Relaxed structures: amorphous Sb46Ge5Te31Se18

A learned potential made each cell by melting and quenching, and DFT then relaxed it at 0 K.

A cell of the glass, with its volume free (5 Ge, 46 Sb, 18 Se and 31 Te atoms), relaxed in r2SCAN+rVV10:
100
Lattice="14.782 0 0 0 14.782 0 0 0 14.782" pbc="T T T"
Sb 13.987 0.712 0.117
Sb 14.142 5.132 0.181
Te 10.898 7.785 0.275
Te 7.461 8.451 0.337
Sb 6.287 13.38 0.322
Se 9.957 14.311 0.31
Sb 5.941 2.686 0.548
Te 13.156 11.416 0.567
Sb 8.819 12.011 0.906
Se 2.832 7.744 0.982
Se 1.564 12.975 0.967
Sb 1.289 3.299 1.336
Se 8.702 4.603 1.291
Sb 5.006 9.049 1.672
Ge 3.15 14.517 2.045
Sb 3.329 5.37 2.131
Ge 8.936 6.971 2.076
Sb 12.331 14.41 2.291
Se 5.048 13.145 2.698
Te 12.038 4.893 2.906
Sb 10.498 1.822 2.954
Te 12.998 8.827 2.962
Te 8.136 0.247 3.077
Te 4.842 2.664 3.151
Sb 9.998 10.135 3.327
Sb 2.691 10.621 3.603
Te 5.773 6.879 3.936
Se 7.57 10.984 3.926
Sb 0.175 3.35 4.082
Sb 14.151 6.445 4.068
Se 0.575 12.116 4.169
Sb 14.337 0.537 4.301
Sb 6.825 4.259 4.464
Sb 2.391 0.013 4.857
Te 11.481 12.047 4.937
Se 1.734 8.693 5.13
Se 2.42 2.603 5.3
Sb 10.445 4.832 5.282
Sb 13.852 10.284 5.251
Te 9.734 8.201 5.437
Sb 7.016 9.177 5.718
Te 4.393 11.426 5.729
Sb 7.597 1.025 5.788
Te 10.839 2.01 5.771
Sb 3.564 6.045 6.078
Se 5.013 0.668 6.463
Te 12.77 6.288 6.532
Se 8.429 13.5 6.455
Sb 13.48 0.147 7.073
Sb 5.544 4.132 7.099
Sb 2.582 9.898 7.484
Te 7.595 6.066 7.627
Sb 10.488 10.412 7.613
Te 14.144 2.827 7.746
Te 1.393 14.073 7.925
Sb 4.613 7.949 7.963
Sb 0.086 7.846 8.193
Te 13.272 11.435 8.246
Te 1.518 5.414 8.27
Sb 4.805 13.57 8.342
Te 7.575 10.346 8.509
Te 10.851 7.709 8.904
Sb 2.188 1.883 8.975
Sb 7.79 13.267 8.961
Se 7.832 1.552 9.398
Te 10.849 12.616 9.514
Se 10.467 4.405 9.724
Sb 3.132 6.892 10.236
Te 3.808 11.086 10.242
Se 4.195 0.426 10.286
Se 11.815 1.015 10.429
Ge 9.799 2.338 10.518
Sb 7.58 5.95 10.48
Sb 13.286 7.002 10.494
Sb 0.314 10.497 10.55
Sb 13.193 3.258 10.557
Te 4.233 4.298 10.749
Sb 9.342 8.105 11.242
Te 0.031 13.198 11.353
Te 0.885 1.88 11.517
Ge 6.448 1.392 11.593
Sb 6.192 10.379 11.593
Sb 12.677 9.521 11.756
Te 5.603 7.582 11.921
Se 6.965 13.751 12.138
Sb 9.679 13.534 12.4
Te 0.896 6.018 12.715
Sb 10.754 6.083 12.809
Ge 2.57 3.812 12.873
Te 8.972 2.3 13.027
Te 1.819 9.821 13.064
Se 9.43 11.131 13.295
Sb 2.588 12.586 13.349
Sb 12.742 13.343 13.293
Sb 8.165 4.974 13.573
Te 12.486 3.009 13.93
Sb 14.058 8.992 14.204
Sb 4.952 11.025 14.209
Te 3.744 1.025 14.524
Se 4.783 4.982 14.778

A cell of the glass, with its volume free (5 Ge, 46 Sb, 18 Se and 31 Te atoms), relaxed in r2SCAN+rVV10:
100
Lattice="14.8661 0 0 0 14.8661 0 0 0 14.8661" pbc="T T T"
Te 9.302 3.153 0.131
Sb 2.168 5.317 0.438
Sb 6.129 6.473 0.422
Te 11.16 13.949 0.575
Te 0.935 11.662 0.719
Te 5.724 2.518 0.998
Sb 13.762 2.185 1.239
Sb 13.582 5.115 1.251
Sb 3.679 7.675 1.309
Te 5.645 10.303 1.492
Se 4.051 13.994 1.489
Se 9.217 7.95 1.555
Sb 8.47 10.724 1.637
Te 7.469 13.65 1.656
Se 11.938 10.387 1.859
Sb 2.919 1.467 2.003
Ge 6.077 4.721 2.446
Sb 14.043 8.876 2.587
Sb 13.083 12.639 2.579
Sb 9.801 0.107 2.856
Se 11.749 2.16 2.933
Sb 1.832 4.567 3.232
Sb 2.099 12.363 3.241
Te 0.715 14.843 3.437
Sb 11.997 4.829 3.679
Se 8.039 4.64 3.782
Ge 4.371 4.371 4.166
Te 1.739 7.258 4.219
Se 7.91 10.193 4.318
Se 12.817 7.452 4.437
Sb 10.245 8.668 4.404
Se 11.239 13.339 4.388
Te 14.736 10.901 4.524
Se 4.914 2.149 4.829
Sb 6.239 7.66 4.918
Te 14.05 3.676 5.352
Sb 7.524 2.632 5.48
Te 6.62 13.688 5.458
Se 4.801 5.747 6.087
Te 4.291 9.431 6.07
Sb 9.082 11.99 6.181
Sb 8.819 6.87 6.373
Sb 12.289 1.655 6.452
Te 10.243 4.128 6.516
Sb 0.065 6.645 6.526
Sb 14.657 14.616 6.496
Te 11.459 10.14 6.685
Te 2.624 13.082 6.75
Te 1.352 1.992 7.405
Sb 5.325 11.924 7.484
Ge 7.498 0.275 7.62
Sb 6.891 4.333 7.844
Te 0.763 9.258 7.891
Te 2.165 5.317 8.019
Te 7.73 10.304 8.094
Sb 3.907 0.729 8.22
Se 9.686 13.94 8.178
Se 12.366 6.618 8.607
Sb 10.275 8.255 8.559
Sb 3.601 8.254 8.734
Se 13.827 13.315 8.697
Sb 9.352 3.15 9.04
Te 12.467 2.193 9.252
Te 6.613 7.193 9.316
Sb 1.652 12.204 9.366
Se 6.166 13.917 9.38
Te 4.899 3.215 9.616
Sb 0.055 4.956 9.895
Sb 13.825 8.632 10.093
Te 4.135 10.767 10.109
Sb 8.4 12.359 10.246
Sb 0.501 1.118 10.267
Sb 11.92 14.297 10.255
Te 11.228 11.225 10.395
Sb 2.916 14.453 10.712
Sb 9.817 5.284 10.894
Sb 7.195 1.582 11.157
Se 0.553 7.021 11.356
Te 1.468 3.341 11.708
Te 0.116 10.833 11.932
Se 3.931 7.303 11.995
Sb 6.509 7.693 12.046
Ge 6.823 10.462 12.031
Te 12.193 4.366 12.201
Te 9.132 14.53 12.402
Te 13.826 14.525 12.515
Sb 7.812 4.043 12.729
Sb 12.389 11.189 12.998
Te 5.326 0.684 13.085
Te 12.338 8.378 13.353
Se 8.833 10.602 13.6
Sb 2.827 8.945 13.732
Sb 9.567 8.027 13.842
Sb 4.82 11.133 13.79
Ge 6.99 13.496 13.807
Sb 11.935 1.446 13.869
Sb 4.627 4.36 13.973
Sb 2.6 13.638 14.188
Se 1.734 1.369 14.563
Sb 11.099 5.33 14.62

A cell of the glass, with its volume free (5 Ge, 46 Sb, 18 Se and 31 Te atoms), relaxed in r2SCAN+rVV10:
100
Lattice="14.8062 0 0 0 14.8062 0 0 0 14.8062" pbc="T T T"
Sb 11.84 1.44 0.353
Sb 14.66 13.37 0.836
Sb 3.556 1.171 0.916
Sb 10.932 7.986 0.86
Se 4.84 9.984 0.907
Sb 4.749 12.477 0.898
Te 10.927 4.57 1
Sb 6.438 1.157 1.074
Se 8.362 7.676 1.194
Ge 9.758 12.587 1.29
Te 0.427 3.508 1.504
Te 6.808 3.937 1.64
Sb 3.41 3.985 1.551
Sb 14.004 6.052 2.045
Sb 13.329 10.946 2.043
Te 9.848 0.77 2.532
Ge 9.236 3.281 2.483
Sb 2.226 10.145 2.534
Se 2.68 12.848 2.516
Te 7.908 11.099 2.56
Te 1.734 7.17 2.662
Se 13.918 0.058 2.804
Te 5.444 7.237 3.306
Se 11.498 12.601 3.256
Te 6.276 0.03 3.772
Sb 3.491 0.733 3.809
Te 11.141 8.429 3.863
Sb 0.437 2.18 4.021
Se 3.953 3.397 4.032
Sb 4.584 9.817 4.25
Sb 9.829 10.896 4.606
Sb 12.402 2.86 4.69
Se 9.468 4.212 4.693
Te 0.228 10.498 4.667
Sb 13.31 5.631 4.824
Sb 3.276 6.333 5.003
Sb 8.435 7.273 5.131
Se 0.805 4.617 5.437
Sb 1.079 13.024 5.585
Te 12.884 14.212 6.042
Te 8.98 13.665 6.078
Te 4.003 12.539 6.188
Se 3.238 8.675 6.255
Sb 6.1 1.852 6.453
Te 7.645 9.644 6.478
Sb 8.917 2.519 6.681
Te 6.322 5.799 6.744
Te 10.373 6.284 7.174
Se 11.803 10.773 7.211
Sb 1.936 1.016 7.275
Se 12.63 3.059 7.33
Sb 2.903 3.748 7.646
Ge 14.017 1.133 7.787
Sb 6.753 14.115 7.783
Sb 11.063 13.104 8.012
Se 0.478 12.375 8.063
Sb 5.62 8.19 8.248
Sb 14.132 5.948 8.367
Sb 8.337 4.746 8.475
Sb 10.321 9.196 8.789
Sb 2.97 12.04 8.778
Te 5.226 2.936 9.112
Te 0.201 8.532 9.248
Te 0.961 3.939 9.677
Te 6.475 11.303 9.754
Sb 2.94 14.791 9.784
Se 3.702 6.973 10.012
Te 8.11 0.665 10.054
Te 13.22 0.526 10.242
Se 12.381 5.827 10.311
Te 7.495 7.461 10.325
Sb 9.253 11.366 10.463
Sb 12.566 8.886 10.759
Se 12.885 11.511 10.806
Ge 0.675 14.21 11.279
Sb 5.244 5.508 11.5
Sb 5.724 14.162 11.52
Ge 2.944 2.515 11.626
Te 10.366 3.462 11.57
Sb 1.363 6.459 11.754
Sb 2.38 10.413 11.772
Sb 6.025 9.312 11.963
Sb 9.802 14.152 12.048
Sb 12.997 2.658 12.479
Sb 14.722 11.752 12.631
Sb 13.49 5.504 12.723
Te 10.159 7.519 12.703
Te 5.362 1.874 12.879
Se 2.993 4.684 13.01
Sb 8.639 10.073 13.03
Te 1.03 1.293 13.128
Te 3.404 12.786 13.122
Sb 9.388 1.789 13.58
Te 7.613 13.061 13.602
Se 5.788 6.972 13.679
Sb 2.107 8.378 13.879
Se 12.492 13.93 14.083
Sb 8.264 5.805 14.176
Te 14.207 9.049 14.159
Te 11.274 10.707 14.756

A cell of the glass, with its volume free (5 Ge, 46 Sb, 18 Se and 31 Te atoms), relaxed in r2SCAN+rVV10:
100
Lattice="14.8845 0 0 0 14.8845 0 0 0 14.8845" pbc="T T T"
Sb 14.867 4.792 0.027
Sb 10.066 8.744 0.647
Te 14.216 10.401 0.822
Se 13.755 2.222 1.07
Sb 10.645 13.064 1.205
Ge 0.228 12.843 1.506
Sb 2.839 3.3 1.692
Se 5.47 2.985 1.792
Te 11.939 6.429 1.838
Sb 3.337 12.086 1.798
Sb 10.008 1.828 2.199
Se 6.27 7.027 2.155
Sb 11.784 10.53 2.173
Te 5.972 11.089 2.242
Te 2.583 8.751 2.43
Sb 7.448 0.462 2.627
Sb 1.625 0.876 2.825
Sb 14.591 6.67 2.836
Sb 9.171 4.529 2.901
Te 12.9 14.056 2.854
Te 4.128 14.488 3.072
Sb 8.636 9.282 3.188
Sb 5.126 8.785 3.717
Sb 6.418 4.514 3.856
Te 2.914 5.062 3.915
Se 8.822 13.398 3.87
Sb 13.813 4.148 4.106
Te 0.749 12.226 4.219
Te 11.226 1.52 4.746
Sb 10.014 7.263 4.705
Sb 12.831 11.89 4.73
Te 13.851 8.426 4.933
Sb 1.631 9.525 4.99
Ge 9.695 10.896 5.229
Sb 6.355 12.552 5.185
Te 7.151 2.117 5.351
Ge 10.195 3.821 5.393
Sb 1.852 1.451 5.652
Sb 1.146 4.209 5.896
Se 7.705 6.395 5.899
Se 7.395 10.351 6.095
Te 12.328 5.119 6.299
Te 3.725 11.671 6.372
Ge 9.162 -0.001 6.469
Te 3.802 7.232 6.537
Se 10.709 8.963 6.667
Sb 4.788 0.971 6.796
Te 14.457 0.363 6.925
Sb 8.444 4.229 7.393
Te 10.864 12.831 7.415
Te 6.856 13.851 7.806
Sb 1.183 7.202 8.018
Sb 4.714 9.58 7.975
Te 4.659 3.492 8.088
Sb 8.753 8.043 8.411
Se 9.583 1.544 8.53
Sb 0.831 11.718 8.633
Se 10.039 5.864 8.891
Se 3.535 14.784 9.01
Sb 0.401 1.803 9.259
Sb 8.501 11.621 9.282
Te 13.244 7.508 9.406
Sb 11.321 14.727 9.508
Sb 12.767 3.217 9.694
Te 2.316 9.407 9.685
Se 1.775 5.418 9.752
Se 13.39 11.298 9.753
Se 6.159 7.166 10.044
Se 9.712 9.415 10.44
Sb 3.876 2.148 10.456
Te 5.873 11.321 10.71
Sb 2.006 13.325 10.83
Se 14.658 14.733 10.847
Sb 14.27 5.367 11.022
Te 6.58 1.224 11.084
Sb 8.409 3.431 11.166
Sb 14.326 9.342 11.293
Sb 9.321 13.541 11.286
Ge 6.565 5.377 11.634
Sb 6.77 8.964 11.953
Te 12.07 2.118 12.264
Se 4.511 4.466 12.3
Te 11.323 6.188 12.367
Sb 11.04 11.608 12.534
Te 1.175 3.254 12.839
Te 1.464 11.693 13.251
Te 4.371 8.705 13.541
Te 0.578 7.342 13.623
Sb 12.743 8.346 13.6
Sb 14.393 1.086 13.708
Te 3.273 0.325 13.79
Sb 7.629 6.343 13.939
Sb 4.112 12.515 13.901
Sb 5.867 1.705 13.972
Se 12.264 13.403 14.03
Te 8.475 3.635 14.069
Te 8.828 11.115 14.31
Sb 12.035 4.317 14.468
Sb 4.865 6.203 14.818
Se 7.344 14.626 14.834

A cell of the glass, with its volume free (5 Ge, 46 Sb, 18 Se and 31 Te atoms), relaxed in r2SCAN+rVV10:
100
Lattice="14.833 0 0 0 14.833 0 0 0 14.833" pbc="T T T"
Te 9.84 10.984 0.047
Sb 5.942 10.093 0.125
Sb 4.642 12.792 0.203
Te 8.994 4.635 0.263
Te 12.907 5.289 0.27
Te 13.275 13.491 0.257
Te 13.526 9.239 0.494
Se 2.12 11.66 0.544
Sb 8.748 14.312 0.558
Sb 11.282 7.514 0.951
Se 2.211 0.904 1.188
Ge 0.841 2.905 1.273
Sb 7.486 1.976 1.482
Sb 3.817 9.063 1.813
Ge 11.148 2.467 1.879
Sb 0.255 6.922 1.966
Sb 7.416 10.793 2.539
Se 10.964 0.051 2.595
Te 8.048 7.979 2.635
Sb 13.854 10.864 2.849
Sb 5.464 6.854 2.894
Te 2.079 4.827 2.988
Te 6.029 14.763 2.983
Sb 13.66 2.09 3.248
Sb 4.298 2.26 3.182
Sb 0.834 14.656 3.21
Te 4.814 11.106 3.609
Se 9.814 2.929 4.103
Te 0.871 8.989 4.114
Te 11.465 9.925 4.081
Te 12.743 5.797 4.283
Te 6.066 3.753 4.836
Sb 11.637 0.909 5.071
Sb 2.257 1.5 5.195
Sb 0.031 3.944 5.165
Te 13.426 13.409 5.222
Sb 10.175 5.203 5.272
Sb 8.17 14.655 5.424
Te 5.448 7.734 5.594
Ge 13.286 8.385 5.842
Sb 2.853 6.806 6.003
Sb 10.623 11.958 6.076
Te 8.302 10.325 6.225
Te 2.018 12.309 6.348
Sb 6.424 12.493 6.353
Sb 4.059 14.493 6.505
Sb 6.416 1.713 6.703
Se 14.076 10.456 7.277
Sb 0.147 14.506 7.28
Te 13.176 2.538 7.385
Te 3.385 4.244 7.379
Te 10.824 8.144 7.635
Se 7.479 5.262 7.794
Sb 10.87 4.122 7.868
Te 14.791 6.708 7.871
Te 9.57 14.435 8.046
Sb 11.796 10.684 8.516
Sb 8.264 2.898 8.639
Sb 2.461 8.045 8.588
Te 4.784 10.41 8.759
Sb 1.717 10.765 8.77
Sb 7.396 12.89 9.09
Sb 0.873 4.197 9.182
Sb 5.233 5.556 9.209
Se 13.609 13.325 9.158
Sb 3.623 14.123 9.353
Sb 8.289 8.123 9.536
Sb 12.281 6.407 9.711
Se 5.977 0.134 9.97
Te 1.723 1.293 10.114
Se 5.504 3.283 10.427
Te 9.051 10.41 10.889
Sb 13.29 0.387 10.976
Se 13.466 4.252 11.052
Te 2.511 5.615 11.137
Te 9.662 6.108 11.084
Te 13.458 8.345 11.485
Sb 5.541 10.203 11.539
Se 6.331 7.626 11.617
Te 10.979 13.589 11.646
Se 9.34 2.148 11.82
Se 0.339 11.878 11.875
Se 3.166 9.255 12.257
Sb 3.124 3.17 12.54
Se 3.983 12.896 12.476
Sb 6.96 3.789 12.785
Sb 14.723 6.025 12.785
Sb 11.007 4.016 13.029
Sb 0.316 14.231 13.033
Ge 2.298 11.31 13.059
Sb 9.993 8.507 13.252
Ge 10.226 0.583 13.414
Sb 12.211 11.489 13.441
Se 7.006 13.915 13.463
Se 0.709 3.233 13.681
Sb 5.746 1.506 14.049
Se 12.226 1.787 13.987
Sb 7.433 7.483 14.24
Te 4.717 4.527 14.547
Te 2.03 7.255 14.698

A cell of the glass, with its volume free (5 Ge, 46 Sb, 18 Se and 31 Te atoms), relaxed in r2SCAN+rVV10:
100
Lattice="14.8853 0 0 0 14.8853 0 0 0 14.8853" pbc="T T T"
Sb 1.348 8.013 0.141
Se 5.788 13.554 0.142
Sb 0.428 0.08 0.363
Sb 3.948 0.446 0.399
Sb 14.597 12.099 0.545
Te 6.631 10.185 0.576
Se 0.554 5.509 1.007
Te 7.536 5.78 0.953
Sb 3.178 4.387 1.067
Te 13.376 8.67 1.239
Te 5.441 2.395 1.751
Sb 8.766 8.557 1.836
Sb 8.236 12.499 1.807
Sb 9.628 4.553 2.426
Sb 13.044 6.109 2.546
Se 2.993 14.185 2.576
Te 14.16 1.226 2.714
Te 10.447 10.942 2.728
Te 9.708 0.167 2.948
Sb 2.297 8.06 2.854
Te 3.826 10.404 2.906
Sb 12.412 13.914 2.917
Se 0.245 11.995 3.093
Sb 5.529 5.364 3.547
Se 10.552 6.763 3.49
Sb 14.701 9.416 3.709
Sb 3.215 1.403 4.178
Sb 6.581 7.938 4.57
Sb 1.026 4.228 4.694
Se 7.075 12.256 4.725
Te 7.749 3.998 4.842
Te 14.34 6.566 5.083
Sb 9.601 13.175 5.135
Te 5.611 0.729 5.503
Ge 3.579 10.159 5.486
Se 12.44 14.075 5.507
Te 3.605 4.773 5.714
Se 13.069 2.485 6.001
Te 11.895 10.112 6.036
Ge 13.836 12.045 5.997
Te 1.358 0.363 6.243
Ge 7.808 6.253 6.246
Se 1.293 9.841 6.347
Sb 8.161 10.381 6.259
Se 4.125 12.272 6.401
Sb 11.849 4.748 6.647
Sb 4.629 7.995 6.721
Se 8.639 0.11 6.963
Te 9.935 7.346 7.243
Sb 0.269 3.308 7.417
Sb 4.903 2.024 7.889
Sb 10.905 0.912 8.108
Sb 2.204 11.797 8.131
Te 6.32 5.567 8.297
Sb 13.361 9.385 8.343
Sb 6.169 9.839 8.336
Te 9.938 3.518 8.373
Se 13.666 5.325 8.414
Sb 9.279 12.326 8.395
Sb 2.033 7.657 8.501
Sb 3.009 14.808 8.504
Te 13.745 12.145 8.803
Sb 6.535 13.001 9.197
Sb 7.995 7.778 9.454
Te 13.892 1.162 9.59
Te 2.743 4.957 9.561
Sb 6.981 1.02 9.65
Sb 3.372 9.774 10.003
Se 9.446 10.272 10.178
Ge 11.688 9.442 10.524
Sb 1.604 1.216 10.716
Te 10.25 0.002 10.844
Te 10.973 6.905 11.082
Te 0.21 7.929 11.053
Te 8.22 4.232 11.394
Sb 0.866 10.677 11.649
Sb 13.182 14.098 11.579
Te 5.996 11.89 11.726
Te 5.128 1.43 11.797
Sb 14.006 4.297 11.861
Se 1.151 13.962 12.089
Sb 1.787 5.35 12.229
Sb 4.964 6.468 12.158
Sb 10.299 2.602 12.444
Se 7.133 7.94 12.369
Te 12.669 10.626 12.653
Sb 13.094 6.826 12.96
Sb 8.299 10.629 13.141
Sb 7.404 14.529 13.192
Ge 9.108 6.611 13.345
Sb 6.395 3.585 13.442
Se 2.597 3.179 13.74
Te 12.713 0.611 14.075
Se 9.401 12.891 14.233
Te 2.136 11.028 14.29
Se 10.192 8.655 14.544
Sb 13.96 3.411 14.594
Sb 8.525 1.898 14.652
Te 11.397 4.776 14.666
Te 4.267 6.91 14.874
